Relaxed crystal structures

NaCa2Mg2V3O12 (I41/acd), relaxed in HSE06:
{"group": "I4_1/acd", "origin": 2, "cell": {"a": 12.403, "c": 12.423}, "sites": [["Na", "8b", 0, 0.25, 0.125], ["Ca", "16e", 0.1214, 0, 0.25], ["Mg", "16c", 0, 0, 0], ["V", "8a", 0, 0.25, 0.375], ["V", "16e", 0.3725, 0, 0.25], ["O", "32g", 0.0414, 0.0474, 0.6559], ["O", "32g", 0.0538, 0.1552, 0.9588], ["O", "32g", 0.1556, 0.0349, 0.4493]]}

Na3VOS3 (Cmc21), relaxed in HSE06:
{"group": "Cmc2_1", "cell": {"a": 9.685, "b": 11.929, "c": 5.905}, "sites": [["Na", "4a", 0, 0.1186, 0.375], ["Na", "8b", 0.2059, 0.3796, 0.3542], ["V", "4a", 0, 0.2959, -0.0458], ["O", "4a", 0, 0.3007, 0.2313], ["S", "4a", 0, 0.1196, 0.8575], ["S", "8b", 0.1871, 0.3752, 0.8392]]}

KNa5V2O2S6 (P21/m), relaxed in HSE06:
{"group": "P2_1/m", "cell": {"a": 6.099, "b": 9.797, "c": 12.034, "beta": 91.6}, "sites": [["K", "2e", 0.2932, 0.25, 0.8803], ["Na", "2e", 0.7677, 0.25, 0.6289], ["Na", "4f", 0.2349, 0.4579, 0.1379], ["Na", "4f", 0.7454, 0.454, 0.3719], ["V", "2e", 0.8394, 0.25, 0.0517], ["V", "2e", 0.3422, 0.25, 0.4513], ["O", "2e", 0.1048, 0.25, 0.075], ["O", "2e", 0.6112, 0.25, 0.4475], ["S", "2e", 0.7884, 0.25, 0.8709], ["S", "2e", 0.2538, 0.25, 0.6243], ["S", "4f", 0.7072, 0.4317, 0.1234], ["S", "4f", 0.2229, 0.437, 0.3756]]}

Na5VS4 (P21/m), relaxed in HSE06:
{"group": "P2_1/m", "cell": {"a": 7.738, "b": 8.633, "c": 6.778, "beta": 88.57}, "sites": [["Na", "2a", 0, 0, 0], ["Na", "2e", 0.5349, 0.25, 0.0373], ["Na", "2e", 0.1545, 0.25, 0.3317], ["Na", "4f", 0.3351, 0.0278, 0.6527], ["V", "2e", 0.8167, 0.25, 0.644], ["S", "2e", 0.8125, 0.25, 0.301], ["S", "2e", 0.0998, 0.25, 0.7516], ["S", "4f", 0.6762, 0.0273, 0.7647]]}

Na5VS4 (Pbca), relaxed in HSE06:
{"group": "Pbca", "cell": {"a": 12.617, "b": 12.22, "c": 12.728}, "sites": [["V", "8c", 0.1437, 0.1136, 0.1333], ["S", "8c", 0.2417, 0.002, 0.0211], ["S", "8c", 0.0238, 0.2288, 0.0464], ["S", "8c", 0.0477, 0.0018, 0.2479], ["S", "8c", 0.2496, 0.2222, 0.24], ["Na", "8c", 0.3497, 0.3604, 0.3858], ["Na", "8c", 0.124, 0.3932, 0.1624], ["Na", "8c", 0.1211, 0.1439, 0.399], ["Na", "8c", 0.3913, 0.3379, 0.1146], ["Na", "8c", 0.3812, 0.0847, 0.3586]]}

Na6VPS8 (P-4), relaxed in HSE06:
{"group": "P-4", "cell": {"a": 6.974, "c": 7.165}, "sites": [["Na", "1a", 0, 0, 0], ["Na", "1d", 0.5, 0.5, 0.5], ["Na", "2g", 0, 0.5, 0.4172], ["Na", "2g", 0, 0.5, 0.9119], ["V", "1c", 0.5, 0.5, 0], ["P", "1b", 0, 0, 0.5], ["S", "4h", 0.2978, 0.3496, 0.1698], ["S", "4h", 0.1908, 0.8512, 0.3363]]}

KNa5V2O2S6 (P21), relaxed in HSE06:
{"group": "P2_1", "cell": {"a": 6.093, "b": 9.802, "c": 12.053, "beta": 89.1}, "sites": [["K", "2a", 0.2764, 0.47, 0.1367], ["Na", "2a", 0.2437, 0.0687, 0.1289], ["Na", "2a", 0.7602, 0.4853, 0.3818], ["Na", "2a", 0.7448, 0.0804, 0.3699], ["Na", "2a", 0.2537, 0.2772, 0.8655], ["Na", "2a", 0.7602, 0.2836, 0.6347], ["V", "2a", 0.8416, 0.2712, 0.0464], ["V", "2a", 0.3441, 0.2842, 0.4613], ["O", "2a", 0.1089, 0.2564, 0.0407], ["O", "2a", 0.6134, 0.2834, 0.4555], ["S", "2a", 0.7291, 0.2869, 0.8755], ["S", "2a", 0.2431, 0.2768, 0.6352], ["S", "2a", 0.7699, 0.4556, 0.1362], ["S", "2a", 0.7146, 0.0901, 0.1265], ["S", "2a", 0.2334, 0.4751, 0.3948], ["S", "2a", 0.2265, 0.1056, 0.3751]]}

KNa8V3O3S9 (P21), relaxed in HSE06:
{"group": "P2_1", "cell": {"a": 12.016, "b": 6.027, "c": 15.848, "beta": 112.31}, "sites": [["K", "2a", 0.7869, 0.3749, 0.7994], ["Na", "2a", 0.4461, 0.3572, 0.135], ["Na", "2a", 0.1128, 0.3496, 0.4682], ["Na", "2a", 0.3147, 0.3628, 0.862], ["Na", "2a", 0.6428, 0.3385, 0.5242], ["Na", "2a", 0.9697, 0.364, 0.2015], ["Na", "2a", 0.1213, 0.3857, -0.0007], ["Na", "2a", 0.4497, 0.3639, 0.6629], ["Na", "2a", 0.782, 0.3768, 0.336], ["V", "2a", 0.2942, 0.9603, -0.005], ["V", "2a", 0.6267, 0.9453, 0.6629], ["V", "2a", 0.9544, 0.9539, 0.3342], ["O", "2a", 0.3007, 0.2322, -0.0021], ["O", "2a", 0.6202, 0.2152, 0.6535], ["O", "2a", 0.9605, 0.2261, 0.3358], ["S", "2a", 0.1162, 0.8659, -0.0106], ["S", "2a", 0.4565, 0.8361, 0.6688], ["S", "2a", 0.7823, 0.8552, 0.3384], ["S", "2a", 0.4318, 0.8403, 0.119], ["S", "2a", 0.7737, 0.87, 0.7889], ["S", "2a", 0.1008, 0.8326, 0.453], ["S", "2a", 0.3155, 0.8493, 0.8725], ["S", "2a", 0.6492, 0.8167, 0.5436], ["S", "2a", 0.9587, 0.8445, 0.2067]]}

KNa8V3O3S9 (Cc), relaxed in PBEsol:
{"group": "Cc", "cell": {"a": 9.712, "b": 11.944, "c": 17.816, "beta": 88.94}, "sites": [["K", "4a", 0.196, 0.3856, 0.1215], ["Na", "4a", 0.1962, 0.3806, 0.4538], ["Na", "4a", 0.2081, 0.3691, 0.7854], ["Na", "4a", 0.7915, 0.3836, 0.1176], ["Na", "4a", 0.7835, 0.3832, 0.4512], ["Na", "4a", 0.7953, 0.3737, 0.7846], ["Na", "4a", 0.0013, 0.1196, 0.1242], ["Na", "4a", -0.0071, 0.1209, 0.4585], ["Na", "4a", 0.0016, 0.1104, 0.7909], ["V", "4a", -0.0127, 0.2901, 0.9801], ["V", "4a", -0.0011, 0.3014, 0.3214], ["V", "4a", 0.0052, 0.2884, 0.6523], ["O", "4a", 0.983, 0.2941, 0.0728], ["O", "4a", -0.0116, 0.3018, 0.4143], ["O", "4a", 0.0015, 0.293, 0.7452], ["S", "4a", -0.009, 0.1134, 0.949], ["S", "4a", 0.0026, 0.1268, 0.2843], ["S", "4a", 0.0064, 0.1124, 0.6197], ["S", "4a", 0.1763, 0.371, 0.9436], ["S", "4a", 0.19, 0.3839, 0.2916], ["S", "4a", 0.197, 0.361, 0.6144], ["S", "4a", 0.8017, 0.3719, 0.9432], ["S", "4a", 0.816, 0.3821, 0.2796], ["S", "4a", 0.8217, 0.372, 0.613]]}

KNa5V2O2S6 (Pna21), relaxed in PBEsol:
{"group": "Pna2_1", "cell": {"a": 11.959, "b": 9.741, "c": 12.027}, "sites": [["K", "4a", 0, 0.4509, 0.133], ["Na", "4a", 0.9984, 0.0472, 0.1178], ["Na", "4a", 0.0043, 0.2408, 0.8551], ["Na", "4a", 0.2504, 0.4626, 0.3678], ["Na", "4a", 0.2466, 0.0532, 0.3601], ["Na", "4a", 0.2571, 0.2557, 0.6215], ["V", "4a", 0.2943, 0.2628, 0.0307], ["V", "4a", 0.5466, 0.25, 0.4487], ["O", "4a", 0.4323, 0.2594, 0.0301], ["O", "4a", 0.6852, 0.245, 0.4422], ["S", "4a", 0.2421, 0.2613, 0.8565], ["S", "4a", 0.2511, 0.4508, 0.115], ["S", "4a", 0.2351, 0.0778, 0.1125], ["S", "4a", 0.4988, 0.2643, 0.6232], ["S", "4a", 0.4896, 0.4307, 0.3604], ["S", "4a", 0.4858, 0.0576, 0.384]]}

KNa8V3O3S9 (Cc), relaxed in PBEsol:
{"group": "Cc", "cell": {"a": 15.484, "b": 11.935, "c": 11.295, "beta": 98.09}, "sites": [["K", "4a", 0.1895, 0.1319, 0.9862], ["Na", "4a", 0.5213, 0.1295, 0.3167], ["Na", "4a", 0.8526, 0.1247, 0.6503], ["Na", "4a", 0.0452, 0.1271, 0.2597], ["Na", "4a", 0.3874, 0.1346, 0.5847], ["Na", "4a", 0.714, 0.1303, 0.9211], ["Na", "4a", 0.1223, 0.8672, 0.125], ["Na", "4a", 0.462, 0.8691, 0.4572], ["Na", "4a", 0.7899, 0.8652, 0.7886], ["V", "4a", 0.9774, 0.041, 0.987], ["V", "4a", 0.3239, 0.0482, 0.314], ["V", "4a", 0.6517, 0.0414, 0.6511], ["O", "4a", 0.0679, 0.0433, 0.0839], ["O", "4a", 0.4136, 0.0481, 0.4136], ["O", "4a", 0.7437, 0.0482, 0.7449], ["S", "4a", 0.9462, 0.8648, 0.9513], ["S", "4a", 0.2896, 0.8741, 0.2708], ["S", "4a", 0.619, 0.8644, 0.6232], ["S", "4a", 0.0044, 0.1227, 0.8254], ["S", "4a", 0.358, 0.1332, 0.1586], ["S", "4a", 0.6766, 0.1112, 0.4831], ["S", "4a", 0.8777, 0.1223, 0.0725], ["S", "4a", 0.2207, 0.1271, 0.3951], ["S", "4a", 0.5526, 0.1273, 0.7344]]}

KNa8V3O3S9 (Cc), relaxed in PBEsol:
{"group": "Cc", "cell": {"a": 9.664, "b": 35.777, "c": 5.982, "beta": 89.2}, "sites": [["K", "4a", 0.6874, 0.296, 0.3767], ["Na", "4a", 0.2075, 0.1228, 0.36], ["Na", "4a", 0.2043, 0.46, 0.3555], ["Na", "4a", 0.7959, 0.1271, 0.3526], ["Na", "4a", 0.2848, 0.2935, 0.3518], ["Na", "4a", 0.795, 0.4602, 0.3591], ["Na", "4a", -0.0024, 0.0399, 0.3875], ["Na", "4a", 0.4926, 0.2044, 0.3632], ["Na", "4a", 0.0063, 0.373, 0.3703], ["V", "4a", 0.002, 0.0963, 0.9577], ["V", "4a", 0.4895, 0.2648, 0.9472], ["V", "4a", 0.0014, 0.4324, 0.954], ["O", "4a", -0.0006, 0.0991, 0.2347], ["O", "4a", 0.4744, 0.2634, 0.2226], ["O", "4a", 0.0018, 0.4336, 0.231], ["S", "4a", -0.0042, 0.0375, 0.866], ["S", "4a", 0.5028, 0.2068, 0.8348], ["S", "4a", 0.0017, 0.3737, 0.8517], ["S", "4a", 0.1973, 0.1187, 0.8416], ["S", "4a", 0.6775, 0.295, 0.8718], ["S", "4a", 0.1894, 0.4589, 0.837], ["S", "4a", 0.8205, 0.125, 0.8357], ["S", "4a", 0.3051, 0.2918, 0.825], ["S", "4a", 0.813, 0.459, 0.8441]]}

KNa8V3O3S9 (P21), relaxed in PBEsol:
{"group": "P2_1", "cell": {"a": 7.703, "b": 17.812, "c": 7.691, "beta": 78.25}, "sites": [["K", "2a", 0.5873, 0.1216, 0.1847], ["Na", "2a", 0.594, 0.4539, 0.1686], ["Na", "2a", 0.5657, 0.7851, 0.1814], ["Na", "2a", 0.1802, 0.1176, 0.5866], ["Na", "2a", 0.1822, 0.451, 0.5829], ["Na", "2a", 0.1486, 0.7848, 0.5901], ["Na", "2a", 0.1265, 0.1243, 0.1128], ["Na", "2a", 0.1258, 0.4586, 0.1159], ["Na", "2a", 0.0972, 0.7909, 0.1238], ["V", "2a", 0.2782, 0.9801, 0.3022], ["V", "2a", 0.3132, 0.3215, 0.2895], ["V", "2a", 0.276, 0.6522, 0.3008], ["O", "2a", 0.2813, 0.0728, 0.3071], ["O", "2a", 0.3061, 0.4144, 0.2978], ["O", "2a", 0.2803, 0.7452, 0.306], ["S", "2a", 0.1052, 0.949, 0.1216], ["S", "2a", 0.1416, 0.2845, 0.1117], ["S", "2a", 0.1006, 0.6198, 0.124], ["S", "2a", 0.5471, 0.9436, 0.1954], ["S", "2a", 0.5856, 0.2918, 0.1817], ["S", "2a", 0.5451, 0.6139, 0.199], ["S", "2a", 0.173, 0.9432, 0.5704], ["S", "2a", 0.2097, 0.2795, 0.5545], ["S", "2a", 0.1585, 0.6134, 0.5631]]}

KNa8V3O3S9 (P21), relaxed in HSE06:
{"group": "P2_1", "cell": {"a": 7.775, "b": 17.96, "c": 7.763, "beta": 78.41}, "sites": [["K", "2a", 0.5853, 0.1216, 0.1845], ["Na", "2a", 0.5917, 0.4532, 0.1688], ["Na", "2a", 0.567, 0.7851, 0.1816], ["Na", "2a", 0.1788, 0.1177, 0.5851], ["Na", "2a", 0.1827, 0.451, 0.5819], ["Na", "2a", 0.1516, 0.7852, 0.5877], ["Na", "2a", 0.1221, 0.1244, 0.1162], ["Na", "2a", 0.1219, 0.4589, 0.1188], ["Na", "2a", 0.0994, 0.7911, 0.1233], ["V", "2a", 0.2775, 0.9801, 0.302], ["V", "2a", 0.3106, 0.3214, 0.2895], ["V", "2a", 0.2771, 0.6522, 0.3002], ["O", "2a", 0.2791, 0.071, 0.3068], ["O", "2a", 0.3031, 0.4125, 0.2971], ["O", "2a", 0.282, 0.7433, 0.3044], ["S", "2a", 0.106, 0.9488, 0.1234], ["S", "2a", 0.1408, 0.2842, 0.1138], ["S", "2a", 0.1023, 0.6199, 0.126], ["S", "2a", 0.5427, 0.9437, 0.1981], ["S", "2a", 0.5796, 0.2921, 0.1842], ["S", "2a", 0.5424, 0.6136, 0.2018], ["S", "2a", 0.175, 0.9434, 0.5667], ["S", "2a", 0.2098, 0.2799, 0.5512], ["S", "2a", 0.1624, 0.614, 0.5594]]}

KNa8V3O3S9 (Cmc21), relaxed in HSE06:
{"group": "Cmc2_1", "cell": {"a": 9.771, "b": 12.087, "c": 17.965}, "sites": [["K", "4a", 0, 0.117, 0.1291], ["Na", "4a", 0, 0.1142, 0.4597], ["Na", "4a", 0, 0.1317, 0.7919], ["Na", "8b", 0.2071, 0.3773, 0.117], ["Na", "8b", 0.2067, 0.3753, 0.4508], ["Na", "8b", 0.2049, 0.3903, 0.7856], ["V", "4a", 0, 0.3067, 0.981], ["V", "4a", 0, 0.2857, 0.3212], ["V", "4a", 0, 0.3066, 0.652], ["O", "4a", 0, 0.3131, 0.0718], ["O", "4a", 0, 0.2993, 0.4119], ["O", "4a", 0, 0.312, 0.7432], ["S", "4a", 0, 0.1318, 0.9498], ["S", "4a", 0, 0.1081, 0.2995], ["S", "4a", 0, 0.1331, 0.6196], ["S", "8b", 0.1874, 0.3832, 0.944], ["S", "8b", 0.1846, 0.3606, 0.2786], ["S", "8b", 0.1835, 0.3844, 0.6125]]}

KNa8V3O3S9 (Cc), relaxed in HSE06:
{"group": "Cc", "cell": {"a": 15.463, "b": 12.085, "c": 11.437, "beta": 97.4}, "sites": [["K", "4a", 0.1291, 0.8692, 0.1297], ["Na", "4a", 0.1868, 0.1291, 0.9826], ["Na", "4a", 0.5224, 0.1257, 0.3152], ["Na", "4a", 0.85, 0.1385, 0.6438], ["Na", "4a", 0.0434, 0.1307, 0.2544], ["Na", "4a", 0.3878, 0.1301, 0.5904], ["Na", "4a", 0.716, 0.1356, 0.9196], ["Na", "4a", 0.4596, 0.8685, 0.4605], ["Na", "4a", 0.7918, 0.8767, 0.7912], ["V", "4a", 0.9775, 0.0548, 0.9828], ["V", "4a", 0.3231, 0.0399, 0.3193], ["V", "4a", 0.652, 0.0542, 0.651], ["O", "4a", 0.0688, 0.0645, 0.0716], ["O", "4a", 0.4126, 0.0539, 0.4117], ["O", "4a", 0.7431, 0.0568, 0.7417], ["S", "4a", 0.9493, 0.8789, 0.9515], ["S", "4a", 0.3006, 0.8626, 0.2994], ["S", "4a", 0.6185, 0.8815, 0.6171], ["S", "4a", -0.0019, 0.1339, 0.8205], ["S", "4a", 0.3443, 0.1131, 0.1535], ["S", "4a", 0.6758, 0.1327, 0.4889], ["S", "4a", 0.8771, 0.1294, 0.0713], ["S", "4a", 0.2169, 0.1164, 0.3939], ["S", "4a", 0.553, 0.1309, 0.7405]]}
